Relaxed structures: Pm-3m ScPt3(110) on P61 In2Se3(10-10)

6 cells of ScPt3(110) on 1 of In2Se3(10-10), with [1-11] along [1-210]; the film is strained by +4.7% and −0.8% in the plane and −0.9% along its normal. The learned potential PET-MAD placed the film on the substrate, for up to three pairs of terminations. DFT then relaxed up to 6 Å on each side of the interface, with the rest of the substrate held and the rest of the film rigid, and the same atoms of each slab alone.

The interface (48 In, 90 Pt, 30 Sc and 72 Se atoms), relaxed in r2SCAN+rVV10:
240
Lattice="7.2031 0 0 0 19.3163 0 0 0 51.2" pbc="T T F"
Se 5.067 2.857 6.825
Se 2.423 6.289 7.1
Se 4.628 10.372 7.086
Se 2.018 13.69 7.226
Se 2.478 18.684 7.232
Se 5.296 15.627 7.385
In 4.662 0.604 7.826
In 2.98 3.968 7.753
In 4.364 12.811 7.805
In 2.749 16.016 7.921
Se 5.8 6.843 8.999
Se 1.254 2.766 9.236
Se 1.232 9.594 9.183
In 1.194 6.951 9.261
In 5.759 9.678 9.264
In 6.253 16.294 9.64
In 1.425 19.25 9.634
Se 6.122 12.696 9.757
Se 5.993 19.046 9.791
Se 1.54 16.506 10.204
Se 5.126 3.634 11.194
In 4.76 6.54 11.367
Se 2.163 12.815 11.371
In 2.555 3.28 11.48
Se 2.17 6.09 11.523
In 2.267 10.158 11.485
Se 4.597 16.055 11.633
Se 2.922 0.422 11.709
Se 4.711 9.368 11.687
In 4.662 13.394 11.69
Se 6.079 18.993 13.459
In 6.081 3.753 13.603
Se 6.271 6.388 13.581
Se 0.728 10.049 13.569
Se 1.41 15.774 13.624
In 1.287 0.534 13.698
In 1.052 12.889 13.775
In 6.03 16.108 13.845
Se 1.401 3.168 13.852
Se 5.689 13.268 14.023
Se 2.241 6.829 15.283
Se 4.87 9.607 15.466
Se 4.669 2.896 15.571
In 4.794 6.973 15.641
In 2.225 9.669 15.667
In 4.978 0.011 15.807
In 2.409 16.631 15.832
Se 2.534 12.555 15.902
Se 2.333 19.265 16.007
Se 4.962 16.488 16.191
Se 1.514 3.61 17.451
In 1.173 6.45 17.629
Se 5.802 12.826 17.622
In 6.151 3.23 17.699
Se 5.793 6.116 17.849
In 5.916 10.192 17.775
Se 6.476 0.391 17.904
In 1.122 13.412 17.87
Se 0.932 16.046 17.892
Se 1.124 9.335 18.014
Se 2.478 18.993 19.697
In 2.48 3.753 19.841
Se 2.67 6.388 19.819
Se 4.329 10.049 19.807
In 4.889 0.534 19.936
Se 5.012 15.774 19.862
In 4.654 12.889 20.013
Se 5.002 3.168 20.09
In 2.428 16.108 20.083
Se 2.088 13.268 20.261
Se 5.843 6.829 21.521
Se 1.269 9.607 21.704
Se 1.067 2.896 21.809
In 1.193 6.973 21.879
In 5.827 9.669 21.905
In 1.377 0.011 22.045
Se 6.136 12.555 22.14
In 6.01 16.631 22.07
Se 5.934 19.265 22.245
Se 1.36 16.488 22.428
Se 5.115 3.61 23.689
In 2.55 3.23 23.937
In 4.775 6.45 23.867
Se 2.201 12.826 23.86
In 2.314 10.192 24.013
Se 2.874 0.391 24.142
Se 2.191 6.116 24.087
In 4.723 13.412 24.108
Se 4.534 16.046 24.13
Se 4.726 9.335 24.252
Se 6.026 19.057 25.87
Se 6.365 6.398 25.968
Se 0.697 9.979 25.987
In 6.088 3.741 26.073
Se 1.443 15.8 26.073
In 1.253 0.533 26.162
In 0.999 12.917 26.202
Se 1.408 3.162 26.348
In 6.062 16.18 26.304
Se 5.669 13.312 26.516
In 4.753 7.182 27.799
Se 2.292 6.667 28.039
In 2.337 9.964 27.967
Se 4.696 2.926 28.063
Se 4.931 9.792 28.066
In 4.86 0.157 28.194
Se 2.499 12.698 28.293
In 2.513 16.545 28.286
Se 2.205 19.172 28.485
Se 5.093 16.632 28.674
Se 6.135 6.527 29.959
Se 0.885 9.261 30.041
In 5.87 3.864 30.313
In 1.025 12.349 30.442
Se 1.094 2.638 30.539
Se 5.915 13.684 30.498
In 2.549 6.381 30.628
In 4.693 9.799 30.712
Se 1.884 16.109 30.844
Se 5.255 0.138 30.869
Pt 2.454 4.024 32.042
Pt 4.871 7.281 32.019
Pt 2.348 8.872 32.027
Pt 7.166 10.452 32.045
Pt 0.144 0.861 32.059
Pt 4.697 2.389 32.092
Pt 0.091 5.723 32.102
Pt 4.72 12.199 32.053
Pt 2.441 13.818 32.089
Pt 7.004 15.357 32.054
Pt 4.838 17.119 32.062
Pt 2.332 18.414 32.075
Pt 4.768 4.834 33.343
Pt 2.415 11.365 33.335
Pt 2.374 1.578 33.427
Sc 7.173 3.253 33.377
Sc 7.189 12.962 33.402
Pt 4.785 14.629 33.427
Pt 7.188 17.766 33.433
Sc 4.74 0.019 33.531
Sc 2.416 6.488 33.526
Pt 7.197 8.098 33.488
Sc 2.429 16.184 33.516
Sc 4.782 9.711 33.552
Pt 7.156 0.857 34.812
Pt 4.754 2.46 34.827
Pt 2.364 4.035 34.81
Pt 7.2 5.659 34.796
Pt 4.774 7.269 34.775
Pt 2.419 8.931 34.779
Pt 7.188 10.554 34.767
Pt 4.804 12.163 34.81
Pt 2.424 13.745 34.827
Pt 0.018 15.351 34.81
Pt 4.827 16.955 34.843
Pt 2.347 18.568 34.848
Pt 4.784 0.053 36.219
Sc 2.373 1.661 36.193
Pt 7.167 3.268 36.174
Sc 4.782 4.879 36.163
Pt 2.393 6.487 36.21
Sc 7.197 8.108 36.185
Pt 4.796 9.716 36.215
Sc 2.394 11.323 36.156
Pt 0.01 12.933 36.174
Sc 4.802 14.545 36.193
Pt 2.393 16.153 36.215
Sc 7.189 17.761 36.194
Pt 7.191 0.859 37.57
Pt 4.79 2.469 37.57
Pt 2.389 4.079 37.57
Pt 7.191 5.688 37.57
Pt 4.79 7.298 37.57
Pt 2.389 8.908 37.57
Pt 7.191 10.517 37.57
Pt 4.79 12.127 37.57
Pt 2.389 13.737 37.57
Pt 7.191 15.346 37.57
Pt 4.79 16.956 37.57
Pt 2.389 18.566 37.57
Sc 4.79 0.054 38.962
Pt 2.389 1.664 38.962
Sc 7.191 3.274 38.962
Pt 4.79 4.883 38.962
Sc 2.389 6.493 38.962
Pt 7.191 8.103 38.962
Sc 4.79 9.712 38.962
Pt 2.389 11.322 38.962
Sc 7.191 12.932 38.962
Pt 4.79 14.541 38.962
Sc 2.389 16.151 38.962
Pt 7.191 17.761 38.962
Pt 7.189 0.868 40.333
Pt 4.793 2.462 40.335
Pt 2.387 4.088 40.333
Pt 7.194 5.681 40.335
Pt 4.788 7.307 40.333
Pt 2.392 8.9 40.335
Pt 7.189 10.526 40.333
Pt 4.793 12.12 40.335
Pt 2.387 13.746 40.333
Pt 7.194 15.339 40.335
Pt 4.788 16.965 40.333
Pt 2.392 18.559 40.335
Pt 4.79 0.057 41.745
Sc 2.384 1.665 41.694
Pt 7.191 3.277 41.745
Sc 4.785 4.884 41.694
Pt 2.389 6.496 41.745
Sc 7.186 8.104 41.694
Pt 4.79 9.716 41.745
Sc 2.384 11.323 41.694
Pt 7.191 12.935 41.745
Sc 4.785 14.543 41.694
Pt 2.389 16.154 41.745
Sc 7.186 17.762 41.694
Pt 7.173 0.893 43.216
Pt 4.807 2.443 43.214
Pt 2.371 4.112 43.216
Pt 0.005 5.662 43.214
Pt 4.772 7.332 43.216
Pt 2.406 8.881 43.214
Pt 7.173 10.551 43.216
Pt 4.807 12.101 43.214
Pt 2.371 13.771 43.216
Pt 0.005 15.32 43.214
Pt 4.772 16.99 43.216
Pt 2.406 18.54 43.214
Pt 2.389 1.665 44.279
Pt 4.791 4.884 44.279
Pt 7.192 8.104 44.279
Pt 2.389 11.323 44.279
Pt 4.791 14.543 44.279
Pt 7.192 17.762 44.279
Sc 4.787 0.057 44.389
Sc 7.188 3.276 44.389
Sc 2.386 6.496 44.389
Sc 4.787 9.715 44.389
Sc 7.188 12.934 44.389
Sc 2.386 16.154 44.389

The strained slab of Pm-3m ScPt3(110) alone (90 Pt and 30 Sc atoms), relaxed in r2SCAN+rVV10:
120
Lattice="7.2031 0 0 0 19.3163 0 0 0 25.6" pbc="T T F"
Pt 7.149 0.895 6.698
Pt 4.83 2.45 6.698
Pt 2.344 4.115 6.698
Pt 0.024 5.67 6.698
Pt 4.747 7.334 6.698
Pt 2.428 8.888 6.698
Pt 7.146 10.554 6.698
Pt 4.827 12.109 6.698
Pt 2.345 13.773 6.698
Pt 0.025 15.327 6.698
Pt 4.743 16.992 6.698
Pt 2.425 18.547 6.698
Sc 4.787 0.063 7.9
Sc 7.188 3.282 7.9
Sc 2.385 6.502 7.9
Sc 4.787 9.721 7.9
Sc 7.188 12.941 7.9
Sc 2.384 16.16 7.9
Pt 2.387 1.673 7.983
Pt 4.787 4.892 7.983
Pt 7.189 8.112 7.982
Pt 2.386 11.331 7.982
Pt 4.787 14.55 7.983
Pt 7.187 17.769 7.983
Pt 7.193 0.859 9.367
Pt 4.784 2.485 9.367
Pt 2.391 4.079 9.367
Pt 7.184 5.705 9.367
Pt 4.792 7.298 9.367
Pt 2.382 8.924 9.367
Pt 7.193 10.518 9.367
Pt 4.783 12.143 9.367
Pt 2.391 13.737 9.367
Pt 7.184 15.363 9.367
Pt 4.791 16.957 9.367
Pt 2.382 18.582 9.367
Pt 4.788 0.062 10.723
Sc 2.387 1.672 10.722
Pt 7.189 3.282 10.723
Sc 4.788 4.891 10.722
Pt 2.387 6.501 10.723
Sc 7.189 8.111 10.722
Pt 4.788 9.721 10.723
Sc 2.388 11.33 10.722
Pt 7.189 12.94 10.723
Sc 4.788 14.55 10.723
Pt 2.387 16.159 10.723
Sc 7.189 17.769 10.722
Pt 7.189 0.867 12.091
Pt 4.788 2.477 12.091
Pt 2.387 4.086 12.091
Pt 7.189 5.696 12.091
Pt 4.788 7.306 12.091
Pt 2.387 8.915 12.091
Pt 7.189 10.525 12.091
Pt 4.788 12.135 12.091
Pt 2.387 13.745 12.091
Pt 7.189 15.354 12.091
Pt 4.788 16.964 12.091
Pt 2.387 18.574 12.091
Sc 4.788 0.062 13.483
Pt 2.387 1.672 13.483
Sc 7.189 3.281 13.483
Pt 4.788 4.891 13.483
Sc 2.387 6.501 13.483
Pt 7.189 8.111 13.483
Sc 4.788 9.72 13.483
Pt 2.387 11.33 13.483
Sc 7.189 12.94 13.483
Pt 4.788 14.549 13.483
Sc 2.387 16.159 13.483
Pt 7.189 17.769 13.483
Pt 7.187 0.876 14.854
Pt 4.791 2.469 14.856
Pt 2.385 4.096 14.854
Pt 7.192 5.689 14.856
Pt 4.786 7.315 14.854
Pt 2.389 8.908 14.856
Pt 7.187 10.534 14.854
Pt 4.791 12.128 14.856
Pt 2.385 13.754 14.854
Pt 7.192 15.347 14.856
Pt 4.786 16.973 14.854
Pt 2.389 18.567 14.856
Sc 2.382 1.673 16.215
Sc 4.783 4.892 16.215
Sc 7.184 8.112 16.215
Sc 2.382 11.331 16.215
Sc 4.783 14.55 16.215
Sc 7.184 17.77 16.215
Pt 4.788 0.065 16.265
Pt 7.189 3.285 16.265
Pt 2.387 6.504 16.265
Pt 4.788 9.723 16.265
Pt 7.189 12.943 16.265
Pt 2.387 16.162 16.265
Pt 7.171 0.901 17.737
Pt 4.805 2.45 17.734
Pt 2.369 4.12 17.737
Pt 0.003 5.67 17.734
Pt 4.77 7.34 17.737
Pt 2.404 8.889 17.734
Pt 7.171 10.559 17.737
Pt 4.805 12.109 17.734
Pt 2.369 13.778 17.737
Pt 0.003 15.328 17.734
Pt 4.77 16.998 17.737
Pt 2.404 18.547 17.734
Pt 2.387 1.673 18.8
Pt 4.788 4.892 18.8
Pt 7.189 8.112 18.8
Pt 2.387 11.331 18.8
Pt 4.788 14.55 18.8
Pt 7.189 17.77 18.8
Sc 4.785 0.065 18.91
Sc 7.186 3.284 18.91
Sc 2.384 6.503 18.91
Sc 4.785 9.723 18.91
Sc 7.186 12.942 18.91
Sc 2.384 16.162 18.91

The interface (48 In, 90 Pt, 30 Sc and 72 Se atoms), relaxed in r2SCAN+rVV10:
240
Lattice="7.2031 0 0 0 19.3163 0 0 0 51.2" pbc="T T F"
Se 5.067 2.857 6.816
Se 2.423 6.289 7.091
Se 4.628 10.372 7.077
Se 2.018 13.69 7.217
Se 2.478 18.684 7.224
Se 5.296 15.627 7.376
In 2.98 3.968 7.745
In 4.662 0.604 7.817
In 4.364 12.811 7.796
In 2.749 16.016 7.912
Se 5.8 6.843 8.991
Se 1.254 2.766 9.227
Se 1.232 9.594 9.174
In 1.194 6.951 9.253
In 5.759 9.678 9.255
In 6.253 16.294 9.632
In 1.425 19.25 9.625
Se 6.122 12.696 9.748
Se 5.993 19.046 9.782
Se 1.54 16.506 10.196
Se 5.126 3.634 11.185
In 4.76 6.54 11.358
Se 2.163 12.815 11.362
In 2.555 3.28 11.471
Se 2.17 6.09 11.514
In 2.267 10.158 11.476
Se 4.597 16.055 11.624
Se 2.922 0.422 11.7
Se 4.711 9.368 11.678
In 4.662 13.394 11.681
Se 6.079 18.993 13.45
In 6.081 3.753 13.594
Se 6.271 6.388 13.572
Se 0.728 10.049 13.56
Se 1.41 15.774 13.616
In 1.287 0.534 13.69
Se 1.401 3.168 13.843
In 1.052 12.889 13.766
In 6.03 16.108 13.836
Se 5.689 13.268 14.014
Se 2.241 6.829 15.274
Se 4.87 9.607 15.457
Se 4.669 2.896 15.562
In 4.794 6.973 15.632
In 2.225 9.669 15.658
In 4.978 0.011 15.798
In 2.409 16.631 15.823
Se 2.534 12.555 15.893
Se 2.333 19.265 15.998
Se 4.962 16.488 16.182
Se 1.514 3.61 17.442
In 1.173 6.45 17.62
Se 5.802 12.826 17.613
In 6.151 3.23 17.69
Se 5.793 6.116 17.84
In 5.916 10.192 17.766
Se 6.476 0.391 17.896
In 1.122 13.412 17.862
Se 0.932 16.046 17.883
Se 1.124 9.335 18.005
Se 2.478 18.993 19.688
In 2.48 3.753 19.832
Se 2.67 6.388 19.81
Se 4.329 10.049 19.798
In 4.889 0.534 19.927
Se 5.012 15.774 19.854
In 4.654 12.889 20.004
Se 5.002 3.168 20.081
In 2.428 16.108 20.074
Se 2.088 13.268 20.252
Se 5.843 6.829 21.512
Se 1.269 9.607 21.695
Se 1.067 2.896 21.8
In 1.193 6.973 21.87
In 5.827 9.669 21.896
In 1.377 0.011 22.036
Se 6.136 12.555 22.131
In 6.01 16.631 22.061
Se 5.934 19.265 22.236
Se 1.36 16.488 22.42
Se 5.115 3.61 23.68
In 2.55 3.23 23.928
In 4.775 6.45 23.858
Se 2.201 12.826 23.851
In 2.314 10.192 24.004
Se 2.874 0.391 24.134
Se 2.191 6.116 24.078
In 4.723 13.412 24.1
Se 4.534 16.046 24.121
Se 4.726 9.335 24.243
Se 6.368 6.392 25.909
Se 0.632 10.124 25.92
Se 6.001 19.033 25.902
Se 1.446 15.929 25.965
In 6.058 3.724 26.102
In 1.246 0.494 26.157
In 1.102 13.041 26.242
Se 1.393 3.136 26.33
In 6.08 16.144 26.269
Se 5.72 13.305 26.497
In 4.886 7.267 27.821
In 2.048 9.125 27.788
Se 2.405 6.498 27.92
Se 4.542 9.881 27.921
In 4.805 0.074 28.217
Se 4.884 2.843 28.244
In 2.471 16.124 28.361
Se 2.21 19.025 28.417
Se 2.387 13.317 28.511
Se 5.061 16.537 28.63
Se 6.476 6.284 29.594
Se 0.476 10.004 29.635
In 6.131 3.761 30.525
In 2.227 6.613 30.624
In 4.747 9.797 30.609
In 0.879 12.545 30.591
Se 1.413 2.599 30.712
Se 5.628 13.74 30.715
Se 1.501 16.788 30.855
Se 5.522 18.933 30.878
Sc 1.063 0.119 32.034
Sc 5.95 16.258 32.004
Sc 5.848 6.65 32.127
Sc 1.18 9.707 32.142
Pt 3.504 17.855 32.111
Pt 5.662 1.718 32.158
Sc 3.458 3.343 32.204
Pt 1.05 4.875 32.153
Pt 3.521 8.186 32.172
Pt 5.952 11.497 32.163
Sc 3.563 13.049 32.197
Pt 1.345 14.679 32.166
Pt 1.039 2.486 33.444
Pt 5.816 4.178 33.391
Pt 3.492 5.758 33.423
Pt 1.048 7.337 33.388
Pt 5.969 9.035 33.391
Pt 3.53 10.623 33.421
Pt 1.211 12.204 33.386
Pt 5.983 13.899 33.444
Pt 3.653 15.46 33.447
Pt 3.37 0.924 33.461
Pt 1.164 17.059 33.499
Pt 5.849 18.654 33.499
Pt 1.042 0.127 34.814
Pt 5.887 6.595 34.814
Pt 1.13 9.788 34.817
Pt 5.972 16.262 34.806
Sc 5.866 1.772 34.9
Pt 3.465 3.357 34.859
Sc 1.065 4.974 34.887
Sc 3.508 8.193 34.914
Sc 5.954 11.408 34.89
Pt 3.555 13.029 34.855
Sc 1.153 14.614 34.898
Sc 3.508 17.85 34.919
Pt 1.076 2.551 36.214
Pt 5.885 4.186 36.229
Pt 3.51 5.769 36.239
Pt 1.089 7.392 36.235
Pt 5.928 8.991 36.237
Pt 3.508 10.616 36.238
Pt 1.133 12.2 36.224
Pt 5.941 13.838 36.212
Pt 3.463 0.957 36.256
Pt 3.554 15.43 36.252
Pt 1.103 17.048 36.255
Pt 5.912 18.651 36.255
Sc 1.108 0.144 37.617
Pt 5.91 1.754 37.617
Sc 3.509 3.363 37.617
Pt 1.108 4.973 37.617
Sc 5.91 6.583 37.617
Pt 3.509 8.192 37.617
Sc 1.108 9.802 37.617
Pt 5.91 11.412 37.617
Sc 3.509 13.021 37.617
Pt 1.108 14.631 37.617
Sc 5.91 16.241 37.617
Pt 3.509 17.851 37.617
Pt 3.509 0.949 39.01
Pt 1.108 2.558 39.01
Pt 5.91 4.168 39.01
Pt 3.509 5.778 39.01
Pt 1.108 7.387 39.01
Pt 5.91 8.997 39.01
Pt 3.509 10.607 39.01
Pt 1.108 12.216 39.01
Pt 5.91 13.826 39.01
Pt 3.509 15.436 39.01
Pt 1.108 17.046 39.01
Pt 5.91 18.655 39.01
Pt 1.107 0.145 40.379
Sc 5.912 1.753 40.386
Pt 3.508 3.364 40.379
Sc 1.11 4.973 40.386
Pt 5.909 6.584 40.379
Sc 3.511 8.192 40.386
Pt 1.107 9.803 40.379
Sc 5.912 11.412 40.386
Pt 3.508 13.022 40.379
Sc 1.11 14.631 40.386
Pt 5.909 16.242 40.379
Sc 3.511 17.85 40.386
Pt 3.511 0.944 41.728
Pt 1.105 2.565 41.728
Pt 5.912 4.163 41.728
Pt 3.507 5.784 41.728
Pt 1.11 7.383 41.728
Pt 5.907 9.004 41.728
Pt 3.511 10.602 41.728
Pt 1.105 12.223 41.728
Pt 5.912 13.821 41.728
Pt 3.507 15.442 41.728
Pt 1.11 17.041 41.728
Pt 5.907 18.662 41.728
Pt 5.912 1.759 43.133
Pt 1.11 4.978 43.133
Pt 3.511 8.198 43.133
Pt 5.912 11.417 43.133
Pt 1.11 14.636 43.133
Pt 3.511 17.856 43.133
Sc 1.112 0.147 43.205
Sc 3.513 3.366 43.205
Sc 5.914 6.585 43.205
Sc 1.112 9.805 43.205
Sc 3.513 13.024 43.205
Sc 5.914 16.244 43.205
Pt 3.473 0.98 44.41
Pt 1.149 2.534 44.41
Pt 5.874 4.199 44.41
Pt 3.55 5.753 44.41
Pt 1.072 7.418 44.41
Pt 5.951 8.973 44.41
Pt 3.473 10.638 44.41
Pt 1.149 12.192 44.41
Pt 5.874 13.857 44.41
Pt 3.55 15.412 44.41
Pt 1.072 17.076 44.41
Pt 5.951 18.631 44.41

The strained slab of Pm-3m ScPt3(110) alone (90 Pt and 30 Sc atoms), relaxed in r2SCAN+rVV10:
120
Lattice="7.2031 0 0 0 19.3163 0 0 0 25.6" pbc="T T F"
Sc 1.095 0.165 6.689
Sc 3.496 3.385 6.689
Sc 5.897 6.604 6.689
Sc 1.095 9.823 6.689
Sc 3.496 13.043 6.689
Sc 5.897 16.262 6.689
Pt 5.898 1.775 6.801
Pt 1.096 4.995 6.801
Pt 3.497 8.214 6.801
Pt 5.898 11.433 6.801
Pt 1.096 14.653 6.801
Pt 3.497 17.872 6.801
Pt 3.474 1 7.86
Pt 1.12 2.55 7.86
Pt 5.875 4.219 7.86
Pt 3.521 5.769 7.86
Pt 1.073 7.439 7.86
Pt 5.921 8.989 7.86
Pt 3.474 10.658 7.86
Pt 1.12 12.208 7.86
Pt 5.875 13.877 7.86
Pt 3.521 15.427 7.86
Pt 1.073 17.097 7.86
Pt 5.921 18.647 7.86
Pt 1.097 0.165 9.339
Pt 3.498 3.384 9.339
Pt 5.899 6.604 9.339
Pt 1.097 9.823 9.339
Pt 3.498 13.042 9.339
Pt 5.899 16.262 9.339
Sc 5.899 1.775 9.377
Sc 1.097 4.994 9.377
Sc 3.498 8.213 9.377
Sc 5.899 11.433 9.377
Sc 1.097 14.652 9.377
Sc 3.498 17.872 9.377
Pt 3.492 0.977 10.736
Pt 1.103 2.571 10.736
Pt 5.893 4.197 10.736
Pt 3.504 5.791 10.736
Pt 1.091 7.416 10.736
Pt 5.905 9.01 10.736
Pt 3.492 10.635 10.736
Pt 1.103 12.229 10.736
Pt 5.893 13.855 10.736
Pt 3.504 15.449 10.736
Pt 1.091 17.074 10.736
Pt 5.905 18.668 10.736
Sc 1.097 0.164 12.118
Pt 5.899 1.774 12.118
Sc 3.498 3.384 12.118
Pt 1.097 4.994 12.118
Sc 5.899 6.603 12.118
Pt 3.498 8.213 12.118
Sc 1.097 9.823 12.118
Pt 5.899 11.432 12.118
Sc 3.498 13.042 12.118
Pt 1.097 14.652 12.118
Sc 5.899 16.261 12.118
Pt 3.498 17.871 12.118
Pt 3.498 0.969 13.51
Pt 1.097 2.579 13.51
Pt 5.899 4.189 13.51
Pt 3.498 5.798 13.51
Pt 1.097 7.408 13.51
Pt 5.899 9.018 13.51
Pt 3.498 10.627 13.51
Pt 1.097 12.237 13.51
Pt 5.899 13.847 13.51
Pt 3.498 15.456 13.51
Pt 1.097 17.066 13.51
Pt 5.899 18.676 13.51
Pt 1.096 0.165 14.88
Sc 5.901 1.774 14.886
Pt 3.497 3.385 14.88
Sc 1.099 4.993 14.886
Pt 5.898 6.604 14.88
Sc 3.5 8.213 14.886
Pt 1.096 9.824 14.88
Sc 5.901 11.432 14.886
Pt 3.497 13.043 14.88
Sc 1.099 14.652 14.886
Pt 5.898 16.262 14.88
Sc 3.5 17.871 14.886
Pt 3.5 0.964 16.228
Pt 1.095 2.586 16.229
Pt 5.901 4.184 16.228
Pt 3.496 5.805 16.229
Pt 1.099 7.403 16.228
Pt 5.897 9.024 16.229
Pt 3.5 10.622 16.228
Pt 1.095 12.244 16.229
Pt 5.901 13.842 16.228
Pt 3.496 15.463 16.229
Pt 1.099 17.061 16.228
Pt 5.897 18.682 16.229
Pt 5.901 1.779 17.633
Pt 1.099 4.999 17.633
Pt 3.5 8.218 17.633
Pt 5.901 11.438 17.633
Pt 1.099 14.657 17.633
Pt 3.5 17.876 17.633
Sc 1.101 0.167 17.705
Sc 3.502 3.387 17.705
Sc 5.903 6.606 17.705
Sc 1.101 9.825 17.705
Sc 3.502 13.045 17.705
Sc 5.903 16.264 17.705
Pt 3.462 1 18.911
Pt 1.139 2.555 18.91
Pt 5.863 4.22 18.911
Pt 3.54 5.774 18.91
Pt 1.061 7.439 18.911
Pt 5.941 8.993 18.91
Pt 3.462 10.658 18.911
Pt 1.139 12.213 18.91
Pt 5.863 13.878 18.911
Pt 3.54 15.432 18.91
Pt 1.061 17.097 18.911
Pt 5.941 18.652 18.91
